Relaxed structures: amorphous Fe72Ta16B12

A learned potential made each cell by melting and quenching, and DFT then relaxed it at 0 K.

A cell of the glass, with its volume free (12 B, 72 Fe and 16 Ta atoms), relaxed in r2SCAN:
100
Lattice="10.6392 0 0 0 10.6392 0 0 0 10.6392" pbc="T T T"
B 8.207 9.491 0.104
Fe 7.113 0.562 0.214
Ta 5.815 3.088 0.279
Fe 8.178 5.015 0.285
Fe 1.99 10.624 0.345
Ta 9.76 0.912 0.518
Ta 5.84 6.517 0.518
B 0.22 7.298 0.531
Fe 3.279 2.093 0.828
Fe 4.181 8.959 0.756
Fe 1.703 4.004 1.178
Fe 3.549 6.31 1.176
Ta 8.536 7.333 1.225
Fe 1.984 8.283 1.223
Fe 6.437 9.049 1.173
Fe 10.448 5.486 1.347
Fe 9.583 3.28 1.831
Fe 4.155 4.086 1.84
Fe 7.548 2.142 2.007
Fe 5.18 1.194 2.063
B 6.881 0.142 2.225
Fe 1.226 1.853 2.169
Fe 7.03 4.811 2.36
Fe 8.631 9.76 2.36
Fe 0.575 10.177 2.369
Fe 10.598 7.888 2.532
Fe 3.093 10.507 2.655
B 3.405 2.056 2.914
Ta 1.863 6.029 2.968
Fe 4.09 7.936 2.955
Fe 6.849 7.411 3.227
Fe 9.146 5.781 3.361
Fe 4.829 5.744 3.466
Fe 5.662 9.676 3.509
Fe 5.508 3.204 3.649
B 8.854 7.945 3.597
Ta 9.706 1.161 3.712
Fe 0.259 3.871 3.667
Fe 1.827 8.577 3.768
Fe 3.018 3.843 3.934
Fe 6.957 0.991 4.092
Fe 8.176 3.254 4.181
Fe 1.766 1.782 4.534
Fe 4.365 1.103 4.567
Fe 10.245 9.217 4.627
Fe 6.941 5.293 4.731
B 1.53 10.339 4.828
Fe 3.67 9.411 4.948
Fe 7.856 9.466 4.89
Fe 0.403 6.994 5.089
Fe 3.085 6.982 5.183
Fe 5.65 7.651 5.256
Fe 9.424 5.013 5.545
Fe 8.507 7.22 5.537
Fe 10.052 2.731 5.75
Fe 6.088 2.364 5.811
Ta 1.48 4.652 5.787
Fe 3.548 2.775 6.068
Fe 0.012 0.319 6.233
Fe 8.216 1.105 6.189
Ta 4.642 5.176 6.229
Fe 5.846 10.258 6.168
Fe 1.6 8.862 6.433
B 6.78 6.255 6.546
Fe 2.863 0.256 6.639
B 4.673 1.302 6.891
Ta 7.74 3.718 6.995
B 10.366 6.243 6.957
Fe 4.207 8.433 7.187
Fe 7.143 8.405 7.177
Ta 1.323 2.321 7.257
Fe 10.047 8.222 7.519
B 3.046 4.068 7.594
Fe 10.246 4.36 7.746
Ta 2.141 6.451 7.734
Fe 5.171 3.394 7.832
Fe 8.354 6.177 7.811
B 4.626 10.554 7.993
Fe 5.561 6.708 8.22
Fe 9.524 2.042 8.251
Ta 6.454 1.319 8.416
Ta 8.594 10.228 8.544
Ta 0.798 10.595 8.675
Ta 3.453 1.819 8.893
Fe 1.583 4.191 8.977
B 8.691 4.444 9.02
Fe 3.137 9.608 9.009
Fe 6.646 4.784 9.173
Fe 5.853 9.153 9.223
Fe 10.128 6.319 9.379
Fe 1.277 8.168 9.415
Fe 7.881 7.769 9.454
Ta 3.914 4.798 9.644
Fe 3.688 7.429 9.631
Fe 8.075 2.662 9.997
Fe 1.161 2.152 10.165
Fe 10.235 3.81 10.231
Fe 4.739 0.373 10.426
Fe 1.663 6.021 10.5
Fe 10.198 9.106 10.581

A cell of the glass, with its volume free (12 B, 72 Fe and 16 Ta atoms), relaxed in r2SCAN:
100
Lattice="10.6356 0 0 0 10.6356 0 0 0 10.6356" pbc="T T T"
B 8.009 3.94 0.059
Fe 9.891 4.73 0.294
Fe 5.583 4.817 0.518
Fe 3.106 3.828 0.586
Fe 5.249 9.083 0.552
B 0.164 8.948 0.762
Ta 2.351 9.852 0.773
Ta 0.752 2.723 0.85
Fe 6.73 2.468 0.993
Fe 7.217 7.773 1.055
Ta 7.771 0.109 1.203
Fe 9.801 6.937 1.217
Ta 3.826 7.03 1.264
Fe 1.655 5.468 1.398
Fe 4.883 0.451 1.572
Fe 7.993 5.398 1.671
Fe 4.534 2.685 2.068
Fe 0.133 0.344 2.214
Fe 2.424 1.4 2.244
Fe 9.282 9.119 2.296
Fe 8.753 2.849 2.374
Fe 1.261 8.106 2.396
Fe 6.465 3.967 2.799
Fe 10.425 4.865 2.778
Fe 4.29 5.015 2.872
Fe 6.176 6.506 2.892
Fe 3.85 8.972 2.851
B 1.911 10.133 3.097
Fe 6.479 1.406 3.2
Fe 2.382 3.603 3.158
Fe 8.355 7.325 3.414
Ta 6.505 9.406 3.474
Fe 0.22 2.562 3.555
Fe 2.241 6.163 3.588
Fe 3.97 0.509 3.929
Fe 8.229 5.121 4.027
Fe 0.025 9.457 4.123
Ta 8.88 0.807 4.324
Fe 4.893 2.922 4.391
Fe 4.366 7.036 4.429
Ta 10.62 6.784 4.526
Fe 1.472 0.92 4.569
Fe 7.362 2.917 4.784
Ta 2.288 8.816 4.936
Fe 6.029 5.143 4.99
Fe 1.264 4.343 5.112
Fe 3.644 4.739 5.243
Fe 9.609 3.76 5.265
Fe 8.719 8.817 5.264
Fe 4.913 9.124 5.374
Fe 6.711 7.338 5.498
Ta 5.906 0.822 5.8
Fe 2.221 6.583 5.997
B 6.835 9.329 6.038
Ta 3.052 2.347 6.107
B 7.824 4.343 6.222
Fe 8.799 6.231 6.236
Ta 0.189 10.496 6.513
Fe 3.238 10.589 6.469
Fe 0.452 2.583 6.623
Fe 10.585 7.94 6.811
Fe 8.297 2.187 6.898
Ta 5.722 3.476 6.962
Fe 0.279 5.371 7.041
Fe 8.2 10.54 6.953
Ta 4.644 6.252 7.181
Fe 3.794 8.522 7.298
B 1.776 8.931 7.268
Fe 2.473 4.568 7.447
Fe 7.075 5.66 7.666
B 6.648 1.336 7.998
Ta 7.825 8.144 7.961
Fe 5.696 9.803 8.135
Fe 4.483 1.388 8.245
Fe 1.845 6.958 8.258
Ta 9.152 4.053 8.364
Fe 10.095 1.383 8.48
B 9.575 9.797 8.451
Ta 2.15 0.257 8.678
Fe 1.635 2.706 8.893
Fe 9.909 6.608 8.949
Fe 4.044 3.662 8.977
B 5.626 5.1 9.01
Fe 0.644 8.964 9.111
Fe 8.014 0.189 9.238
Fe 6.645 3.143 9.299
Fe 5.705 7.262 9.53
Fe 1.256 4.919 9.627
Fe 3.471 8.332 9.556
Fe 3.577 5.877 9.675
B 4.129 10.362 9.899
Fe 7.66 5.89 9.969
B 6.913 9.2 9.987
Fe 5.93 0.801 10.053
Fe 9.02 8.645 10.266
Fe 10.375 0.196 10.484
Fe 3.313 1.552 10.531
Fe 9.048 2.192 10.558
B 4.972 2.727 10.584
Fe 1.314 7.276 10.621

A cell of the glass, with its volume free (12 B, 72 Fe and 16 Ta atoms), relaxed in r2SCAN:
100
Lattice="10.641 0 0 0 10.641 0 0 0 10.641" pbc="T T T"
Fe 1.024 1.8 0.038
Fe 0.447 9.982 0.034
Fe 8.027 6.185 0.257
Fe 6.519 7.998 0.264
Fe 7.626 1.227 0.365
Fe 4.481 9.519 0.414
Ta 5.545 5.116 0.628
Fe 3.955 2.933 0.677
Fe 2.902 0.69 0.895
Ta 1.357 6.286 0.918
Fe 4.065 7.254 1.034
B 6.418 2.896 1.208
Fe 2.22 8.949 1.233
Fe 8.899 9.944 1.299
Fe 5.31 0.993 1.518
B 8.311 2.797 1.463
B 8.388 7.928 1.467
Fe 9.783 1.488 1.696
Fe 9.994 4.038 1.691
Fe 3.218 5.028 2.012
Fe 0.928 0.289 2.185
Fe 9.581 6.281 2.154
Fe 0.032 8.506 2.212
Ta 1.67 2.972 2.286
Fe 7.548 4.366 2.446
Fe 6.963 6.634 2.444
Ta 6.588 9.312 2.597
Fe 7.248 1.561 2.919
Fe 2.324 7.248 2.989
Fe 3.92 9.282 2.974
Fe 3.376 1.239 3.119
Ta 5.065 3.501 3.082
Fe 0.796 5.116 3.452
Fe 8.757 8.023 3.55
B 5.102 0.256 3.624
Ta 4.704 6.62 3.714
Fe 1.66 9.524 3.767
Ta 9.476 2.793 3.853
Ta 9.623 10.411 4.021
B 6.538 5.233 4.166
B 6.566 0.248 4.445
Fe 1.183 1.33 4.372
Fe 8.901 5.471 4.363
Fe 0.405 7.338 4.425
Fe 3.018 3.031 4.829
Fe 7.086 3.381 4.785
Fe 6.906 7.245 4.83
Fe 2.604 5.662 4.984
Fe 3.163 0.111 5.17
Fe 2.791 8.082 5.238
Fe 7.658 9.455 5.213
Fe 5.144 1.612 5.263
Fe 0.731 3.609 5.427
Ta 5.138 9.194 5.477
Fe 7.87 1.304 5.62
Fe 4.868 4.361 5.569
Fe 0.708 9.917 5.972
Ta 9.278 7.705 6.139
Fe 10.229 1.565 6.205
Fe 8.952 3.566 6.344
Fe 0.022 5.611 6.44
B 1.035 7.865 6.426
Ta 7.103 5.377 6.579
Fe 2.097 1.695 6.709
B 4.099 2.756 6.823
Fe 4.679 6.541 6.768
Fe 6.276 2.66 7.026
Fe 9.094 10.156 6.955
Fe 6.875 7.976 7.082
Ta 2.533 4.492 7.221
Fe 2.651 9.46 7.264
Fe 2.5 7.015 7.501
Fe 6.698 10.4 7.453
Fe 4.484 0.614 7.643
Fe 0.289 3.358 8.137
Fe 4.95 4.319 8.228
Fe 0.312 8.623 8.316
Ta 0.38 0.599 8.425
Ta 8.317 1.783 8.407
Fe 8.906 4.818 8.41
B 6.968 3.946 8.532
Fe 8.717 7.269 8.671
Ta 4.677 8.391 8.658
Fe 0.758 6.15 8.769
Ta 3.044 2.359 9.025
Fe 6.376 6.267 9.012
B 6.989 8.568 8.974
Fe 8.706 9.716 9.387
Fe 2.653 10.391 9.409
Fe 3.508 5.818 9.54
Fe 5.849 2.391 9.669
Fe 2.251 8.033 9.714
Fe 6.286 10.426 9.819
B 4.461 0.821 10.1
Fe 9.709 2.824 10.188
Fe 1.592 4.116 10.197
B 9.571 0.756 10.309
Fe 10.034 5.204 10.337
Fe 7.665 3.881 10.426
Fe 10.059 7.768 10.593

A cell of the glass, with its volume free (12 B, 72 Fe and 16 Ta atoms), relaxed in r2SCAN:
100
Lattice="10.6514 0 0 0 10.6514 0 0 0 10.6514" pbc="T T T"
Fe 6.934 7.064 0.331
Fe 4.953 8.679 0.303
Fe 0.845 5.826 0.377
Fe 2.918 2.02 0.466
Fe 9.049 5.982 0.683
Fe 2.928 7.394 0.76
Ta 9.269 1.537 0.931
Fe 0.876 10.21 1.04
Fe 5.104 0.407 1.146
Ta 3.214 4.649 1.108
Fe 0.839 3.255 1.151
Fe 6.046 4.558 1.592
B 7.277 0.319 1.737
Fe 9.213 4 1.8
Fe 7.003 2.394 1.928
Fe 4.914 6.681 1.89
B 8.579 7.804 1.852
Fe 9.312 9.849 2.036
Ta 0.327 7.738 2.096
Fe 4.488 2.545 2.307
Ta 6.572 8.854 2.572
Fe 0.393 1.363 2.713
Fe 7.307 6.336 2.698
Ta 3.677 9.09 2.688
Fe 2.785 0.858 2.803
Fe 0.884 5.117 2.757
B 7.602 4.181 3.078
Fe 2.564 6.759 3.139
Fe 2.133 3.177 3.409
Fe 5.298 0.578 3.52
Fe 4.163 4.599 3.484
Fe 9.403 5.859 3.531
Fe 1.308 9.551 3.689
Fe 9.246 2.746 3.788
Ta 7.843 0.453 3.949
B 6.166 5.068 3.866
Fe 6.252 2.912 4.101
Fe 4.781 6.87 4.227
Ta 8.98 8.387 4.24
Fe 10.194 0.184 4.643
Fe 0.567 6.982 4.794
Fe 5.482 9.056 4.833
Fe 3.893 2.33 4.975
Fe 6.993 6.728 5.022
Fe 8.05 4.559 5.061
Fe 3.403 10.598 5.092
Fe 0.998 1.885 5.178
Fe 2.603 5.416 5.181
Ta 0.003 4.309 5.3
B 0.283 8.986 5.436
Ta 2.702 8.16 5.698
Fe 4.96 4.694 5.752
B 1.395 10.298 5.863
Ta 6.029 0.806 6.116
Ta 8.874 1.972 6.287
Fe 6.667 3.311 6.366
Fe 9.091 6.559 6.448
B 2.325 1.233 6.496
Fe 7.203 8.708 6.457
Fe 9.274 9.872 6.578
Fe 2.364 3.503 6.689
B 7.105 5.427 6.729
Ta 5.267 6.96 6.944
B 3.945 0.862 7.002
Fe 0.887 5.786 7.047
Fe 4.756 9.482 7.012
Fe 0.379 0.642 7.511
Fe 4.581 2.741 7.471
Fe 2.593 10.168 7.607
Fe 0.203 3.062 7.713
Fe 8.682 4.321 7.694
Fe 3.219 5.644 7.687
Ta 0.511 8.422 7.701
Fe 7.545 10.628 8.11
Fe 5.922 4.636 8.315
Fe 6.802 2.309 8.386
Fe 8.633 8.39 8.393
Fe 2.614 1.771 8.615
Fe 7.488 6.375 8.657
Fe 6.099 8.433 8.789
Fe 9.037 1.886 8.929
Fe 10.036 6.131 8.94
B 1.485 6.563 8.948
Ta 3.326 8.133 8.859
Ta 4.975 0.319 9.114
Fe 3.764 3.97 9.254
B 1.344 10.147 9.269
Fe 1.502 4.207 9.367
Fe 9.873 10.246 9.506
B 2.824 5.921 9.822
Fe 0.7 1.576 9.999
Fe 9.93 3.85 10.006
Fe 4.942 6.158 9.983
Fe 1.111 8.261 10.224
Fe 7.541 4.042 10.255
Fe 7.07 1.317 10.421
Fe 5.308 2.884 10.559
Fe 9.548 8.093 10.572
Ta 7.455 9.567 10.613
Fe 2.989 10.266 10.579
